Relaxed surfaces of Tm6ReO12 (R-3)

Miller indices refer to the conventional cell with roughly a = 9.7 Å, c = 9.2 Å. A slab's termination, or an adsorbate's site, needn't be the most stable one. Unless it was free, the lattice is the bulk crystal's, which may come from another functional.

A (21-31) slab (48 O, 4 Re and 24 Tm atoms, net moment 4 μB), relaxed in r2SCAN:
76
Lattice="6.3205 0 0 2.9133 12.9114 0 0 0 26.3866" pbc="T T F"
O 6.371 7.524 7.619
O 3.077 9.137 7.797
O 6.045 11.28 7.954
O 0.436 0.344 8.083
O 3.048 5.738 8.061
O 2.855 1.62 8.398
Tm 4.372 7.465 8.351
Tm 7.249 9.407 8.4
O 1.262 3.631 8.511
Tm 7.293 12.858 8.65
Re 1.044 1.871 8.825
Tm 3.962 3.951 8.807
Tm 7.39 6.039 8.77
Tm 4.078 10.771 8.764
O 5.411 2.228 9.217
O 5.366 5.517 9.341
O 8.278 11.078 9.433
O 5.208 9.084 9.627
O 7.933 7.888 9.937
O 4.064 0.112 10.721
O 1.215 1.685 10.659
O 3.857 3.863 10.882
O 4.1 11.294 10.943
O 1.317 5.571 11.142
Tm 5.044 1.931 11.444
Tm 5.397 5.439 11.543
O 3.655 6.911 11.483
Tm 8.294 11.381 11.597
Re 1.958 7.439 11.731
Tm 4.902 9.433 11.751
Tm 1.996 3.522 11.895
Tm 5.145 12.863 11.972
O 6.398 7.671 12.162
O 2.541 9.21 12.164
O 6.18 3.511 12.391
O 6.317 11.005 12.434
O 6.198 0.337 12.654
O 3.208 1.83 12.676
O 5.055 5.588 13.711
O 2.065 7.081 13.733
O 2.082 3.907 13.996
O 4.859 9.324 13.952
O 8.635 11.12 14.223
O 4.777 12.658 14.225
Tm 6.031 7.466 14.414
Tm 6.267 3.896 14.491
Tm 6.274 10.897 14.635
Re 9.218 12.89 14.656
Tm 2.865 1.978 14.843
Tm 2.882 8.949 14.79
O 4.608 0.506 14.904
Tm 3.219 5.487 14.943
O 0.626 1.847 15.245
O 7.076 9.035 15.443
O 4.406 3.555 15.504
O 7.047 5.733 15.728
O 4.199 7.306 15.666
O 3.243 12.442 16.45
O 5.968 11.245 16.759
O 2.896 1.9 17.045
O 2.898 9.251 16.954
O 2.852 5.19 17.169
Tm 0.872 1.379 17.616
Tm 4.301 3.467 17.58
Re 7.219 5.547 17.562
Tm 7.098 9.558 17.622
Tm 3.883 7.471 17.737
O 7.001 3.787 17.875
O 5.407 5.798 17.989
Tm 3.926 10.922 17.987
Tm 6.804 12.865 18.036
O 5.215 1.68 18.326
O 7.826 7.074 18.303
O 5.131 9.049 18.433
O 8.099 11.192 18.59
O 4.805 12.805 18.768

A (0001) slab (48 O, 4 Re and 24 Tm atoms, net moment 4 μB), relaxed in r2SCAN:
76
Lattice="9.6007 0 0 4.8003 8.3144 0 0 0 26.4492" pbc="T T F"
O 1.584 0.315 7.692
O 8.536 1.214 7.692
O 4.281 6.785 7.692
O 10.787 4.03 8.082
O 7.697 5.273 8.082
O 10.318 7.327 8.082
Re 0 0 8.539
Tm 8.784 3.488 8.566
Tm 11.788 5.863 8.566
Tm 8.229 7.277 8.566
Tm 6.232 0.906 8.958
Tm 2.468 2.464 8.958
Tm 5.7 4.945 8.958
O 4.029 1.002 9.165
O 6.718 2.988 9.165
O 3.653 4.324 9.165
O 10.117 1.515 9.709
O 5.854 7.109 9.709
O 12.83 8.004 9.709
O 9.007 3.927 10.692
O 11.297 5.836 10.692
O 8.499 6.865 10.692
O 6.015 1.148 11.07
O 2.787 2.531 11.07
O 5.599 4.635 11.07
Tm 3.957 0.674 11.513
Tm 7.039 3.09 11.513
Tm 3.405 4.55 11.513
Re 9.601 5.543 11.743
Tm 10.378 2.123 11.917
Tm 6.25 6.58 11.917
Tm 12.174 7.927 11.917
O 1.97 0.301 12.309
O 8.354 1.556 12.309
O 4.076 6.457 12.309
O 10.681 4.272 12.742
O 7.959 5.243 12.742
O 10.162 7.114 12.742
O 4.239 1.2 13.707
O 6.442 3.071 13.707
O 3.72 4.043 13.707
O 10.325 1.857 14.14
O 6.047 6.759 14.14
O 12.431 8.013 14.14
Tm 2.227 0.388 14.533
Tm 8.151 1.735 14.533
Tm 4.023 6.192 14.533
Re 4.8 2.771 14.707
Tm 10.996 3.764 14.936
Tm 7.362 5.224 14.936
Tm 10.444 7.641 14.936
O 8.802 3.679 15.379
O 11.614 5.783 15.379
O 8.386 7.166 15.379
O 5.902 1.449 15.757
O 3.104 2.478 15.757
O 5.394 4.387 15.757
O 1.571 0.31 16.74
O 8.547 1.205 16.74
O 4.284 6.799 16.74
O 10.748 3.99 17.284
O 7.683 5.326 17.284
O 10.372 7.313 17.284
Tm 8.701 3.37 17.491
Tm 11.933 5.85 17.491
Tm 8.169 7.409 17.491
Re 0 0 17.911
Tm 6.171 1.037 17.884
Tm 2.613 2.451 17.884
Tm 5.617 4.826 17.884
O 4.083 0.988 18.367
O 6.704 3.042 18.367
O 3.614 4.285 18.367
O 10.12 1.529 18.757
O 5.865 7.1 18.757
O 12.817 8 18.757

A (11-20) slab (36 O, 3 Re and 18 Tm atoms, net moment 3 μB), relaxed in r2SCAN:
57
Lattice="6.3205 0 0 -1.9422 7.9906 0 0 0 29.3809" pbc="T T F"
Tm 1.404 3.068 7.862
O 2.265 5.002 7.859
O 0.439 1.18 8.608
O 3.196 2.498 8.591
Tm 4.209 4.44 8.751
O -1.291 6.462 8.828
O 0.02 4.018 9.041
Tm 0.937 6.225 9.164
O 2.589 7.694 9.488
Re -1.924 7.975 9.864
O 1.981 0.018 10.448
Tm 3.457 1.688 10.644
O 4.244 3.881 10.725
O 5.679 1.452 11.068
O 1.244 5.462 11.063
Tm 0.002 3.588 11.381
O 4.257 6.919 11.505
O 1.998 3.003 11.845
Tm 3.115 4.931 12.191
Tm 0.281 6.973 12.435
O 3.388 0.891 12.693
O -0.755 5 13.057
Tm 5.374 0.286 13.23
O 2.183 6.396 13.459
O -0.315 2.5 13.627
Tm 1.982 2.076 13.833
O 1.121 0.039 13.94
O 3.531 3.775 14.143
Re -0.971 3.995 14.69
O 0.847 4.216 15.237
O 3.257 7.951 15.441
Tm 2.397 5.915 15.548
O 4.694 5.491 15.754
O 2.196 1.594 15.922
Tm -0.996 7.704 16.151
O 5.133 2.991 16.324
O 0.99 7.1 16.688
Tm 4.098 1.018 16.945
Tm 1.264 3.06 17.19
O 2.38 4.987 17.536
O 0.121 1.071 17.876
Tm 4.376 4.403 18
O 3.134 2.528 18.318
O -1.301 6.539 18.313
O 0.134 4.11 18.656
Tm 0.922 6.302 18.736
O 2.397 7.973 18.933
Re 6.302 0.015 19.517
O 1.789 0.296 19.893
Tm 3.441 1.766 20.217
O 4.359 3.972 20.34
O 5.669 1.528 20.553
Tm 0.169 3.55 20.63
O 1.182 5.492 20.79
O 3.939 6.811 20.773
O 2.114 2.988 21.522
Tm 2.974 4.923 21.519

A (3-1-21) slab (48 O, 4 Re and 24 Tm atoms, net moment 4 μB), relaxed in r2SCAN:
76
Lattice="6.3205 0 0 -2.9133 12.9114 0 0 0 27.2491" pbc="T T F"
Tm 1.726 12.581 7.796
O -2.653 11.839 7.972
O -0.574 7.039 8.132
O 4.554 4.566 8.159
O 5.422 1.459 8.347
Tm 0.429 8.885 8.312
O 2.262 8.272 8.868
O 1.311 10.812 8.91
O 3.111 0.318 9.205
Tm 0.981 0.853 9.174
O 1.939 2.785 9.217
Re -0.831 5.553 9.224
Tm 3.387 10.142 9.461
Tm 3.957 2.438 9.622
O 0.944 5.525 9.704
O -0.834 9.504 9.84
O 5.354 3.985 10.511
O 4.577 6.504 10.555
Tm 2.385 7.004 10.637
Tm 0.024 11.496 10.614
O -2.152 11.92 10.617
Tm 1.231 3.638 11.096
O 0.354 1.55 11.208
O 3.249 8.935 11.31
O 1.781 12.595 11.596
O 3.226 2.639 11.714
Tm -0.987 8.407 11.857
O 2.42 5.324 12.099
O 0.984 7.606 12.164
Re -2.901 12.91 12.244
O 0.262 10.199 12.309
Tm 4.386 4.468 12.424
O -1.058 12.827 12.755
O 0.193 4.083 13.006
Tm 2.184 9.322 13.137
O 3.273 11.311 13.414
O -1.301 6.468 13.456
Tm 3.362 1.45 13.571
Tm 1.016 5.968 13.678
O 5.68 0.95 13.793
O -1.808 9.018 13.836
Tm -0.719 11.007 14.112
O 4.186 3.335 14.243
O 2.523 7.502 14.494
Tm -0.007 2.95 14.825
O 1.203 10.13 14.94
Re 4.366 7.419 15.005
O 0.481 12.724 15.085
O 1.959 2.094 15.151
Tm 2.452 11.922 15.392
O 1.152 4.779 15.535
O -0.316 7.734 15.653
O -1.784 11.394 15.939
O 4.025 5.868 16.042
Tm 3.148 3.78 16.154
Tm 1.993 0.413 16.612
O 3.617 8.409 16.633
Tm 1.441 8.833 16.635
O -0.199 0.914 16.694
O 5.345 3.433 16.738
O 2.299 10.826 17.409
O 3.434 1.893 17.545
Tm 0.421 4.98 17.627
Tm -1.922 10.187 17.789
Re 5.209 1.865 18.025
O 2.439 4.633 18.032
O 1.267 7.1 18.044
Tm 3.397 6.564 18.075
O 0.154 9.517 18.339
O -0.797 12.058 18.381
O -1.043 5.958 18.902
Tm 1.036 11.444 18.937
O 4.953 0.379 19.117
O -0.176 2.851 19.09
O 4.118 8.49 19.277
Tm -0.261 7.748 19.453

A (10-10) slab (48 O, 4 Re and 24 Tm atoms, net moment 4 μB), relaxed in r2SCAN:
76
Lattice="9.1115 0 0 0 9.6007 0 0 0 26.1011" pbc="T T F"
O 0.282 0.836 7.459
O 6.523 3.257 7.788
Tm 8.562 3.243 7.897
O 3.79 5.24 7.907
O 8.173 5.353 7.939
Tm 5.979 5.342 8.334
Tm 3.271 7.196 8.606
O 5.403 7.368 8.644
O 1.115 8.04 8.599
Re 0.089 0.009 8.99
O 3.76 1.949 9.171
O 8.093 1.63 9.481
Tm 5.866 2.266 9.511
O 0.662 3.912 9.527
Tm 2.933 3.937 9.453
Tm 0.133 6.164 9.644
O 8.011 8.478 9.837
O 5.055 4.247 10.149
O 2.36 5.977 10.094
O 1.081 0.551 10.439
O 7.105 5.764 10.521
O 3.63 8.347 10.45
Tm 5.827 8.111 10.597
O 5.483 0.652 10.828
Tm 3.297 0.831 10.93
Tm 0.188 2.592 11.281
O 2.413 2.806 11.409
O 7.056 3.141 11.444
Re 6.061 4.829 11.756
O 0.459 6.728 11.806
Tm 2.787 7.008 11.948
O 5.015 6.434 11.976
Tm 8.948 8.719 12.413
O 6.779 8.741 12.54
Tm 6.394 1.313 12.701
O 8.59 1.185 12.84
O 2.038 8.996 12.805
O 4.992 3.807 12.882
O 4.119 0.993 13.219
O 0.521 3.615 13.261
O 7.073 5.405 13.296
Tm 2.717 3.488 13.4
O 2.332 5.66 13.561
Tm 0.164 5.682 13.689
O 4.097 7.967 14.125
Tm 6.324 7.393 14.153
O 8.653 7.673 14.295
Re 3.051 9.572 14.345
O 2.055 1.66 14.657
O 6.698 1.994 14.692
Tm 8.924 2.209 14.82
Tm 5.814 3.97 15.171
O 3.628 4.149 15.273
Tm 3.285 6.29 15.504
O 2.007 8.637 15.58
O 8.03 4.25 15.662
O 5.481 6.054 15.651
O 4.056 0.553 15.952
O 6.752 8.424 16.007
O 1.1 5.923 16.265
Tm 8.978 8.237 16.457
Tm 6.178 0.864 16.648
O 8.45 0.889 16.574
Tm 3.246 2.534 16.591
O 1.019 3.17 16.62
O 5.352 2.851 16.93
Re 9.022 4.791 17.111
O 7.997 6.361 17.503
O 3.708 7.033 17.457
Tm 5.84 7.205 17.495
Tm 3.132 9.059 17.767
Tm 0.549 1.557 18.204
O 0.939 9.048 18.162
O 5.322 9.161 18.195
O 2.588 1.544 18.313
O 8.829 3.964 18.642

A (10-11) slab (48 O, 4 Re and 24 Tm atoms, net moment 2 μB), relaxed in r2SCAN with the first 28 atoms held:
76
Lattice="8.2232 0 0 0 9.6007 0 0 0 27.5833" pbc="T T F"
O 0.109 2.82 11.607
O 4.221 7.62 11.607
O 5.73 3.583 11.733
O 1.619 8.383 11.733
Tm 0.98 0.829 11.859
Tm 5.092 5.629 11.859
Tm 4.102 2.24 12.31
Tm 8.214 7.04 12.31
O 2.911 4.259 12.421
O 7.022 9.06 12.421
O 2.799 0.763 13.165
O 6.911 5.564 13.165
Tm 7.246 3.389 13.37
Tm 3.135 8.189 13.37
O 5.771 1.612 13.792
O 1.66 6.413 13.792
O 0.098 1.071 14.021
O 4.21 5.872 14.021
Re 6.73 0 14.252
Re 2.619 4.8 14.252
O 1.028 3.729 14.484
O 5.14 8.529 14.484
O 3.578 3.188 14.713
O 7.689 7.988 14.713
Tm 2.103 1.412 15.135
Tm 6.215 6.212 15.135
O 6.55 4.037 15.34
O 2.439 8.837 15.34
O 7.888 0.177 6.698
O 5.721 5.475 7.944
Re 0.132 9.264 8.239
O 5.294 2.781 8.276
O 1.044 7.665 8.343
O 1.647 0.583 8.391
O 2.855 3.525 8.542
Re 4.478 4.387 8.54
O 6.842 8.238 8.581
Tm 7.663 6.121 9.023
Tm 3.611 1.321 9.05
O 8.07 4.051 9.159
O 3.98 8.852 9.161
O 7.764 0.607 9.79
O 3.798 5.498 9.87
Tm 6.754 2.643 10.066
Tm 2.67 7.451 10.055
Tm 1.6 3.951 10.409
Tm 5.731 8.755 10.435
O 1.022 6.035 10.606
O 5.115 1.23 10.651
O 2.51 1.935 10.76
O 6.629 6.712 10.764
O 6.421 0.679 16.041
O 2.342 5.389 16.051
Tm 1.134 7.369 16.144
Tm 5.233 2.573 16.203
Tm 0.236 4.055 16.69
O 3.567 1.246 16.779
O 0.896 1.945 16.827
O 7.707 6.058 16.786
O 4.993 6.7 16.828
Tm 4.292 8.761 16.779
O 0.171 8.499 17.677
Tm 7.539 0.792 17.948
O 6.885 2.968 17.924
Tm 3.483 5.55 17.966
O 2.707 7.574 17.979
O 4.268 3.387 18.196
Tm 2.334 2.221 18.355
O 1.677 4.212 18.352
O 5.753 9.126 18.406
Tm 6.683 7.152 18.492
O 1.044 0.877 19.446
O 5.275 5.639 19.362
Tm 1.339 8.359 19.425
Tm 5.795 3.731 19.456
O 8.079 7.173 20.055
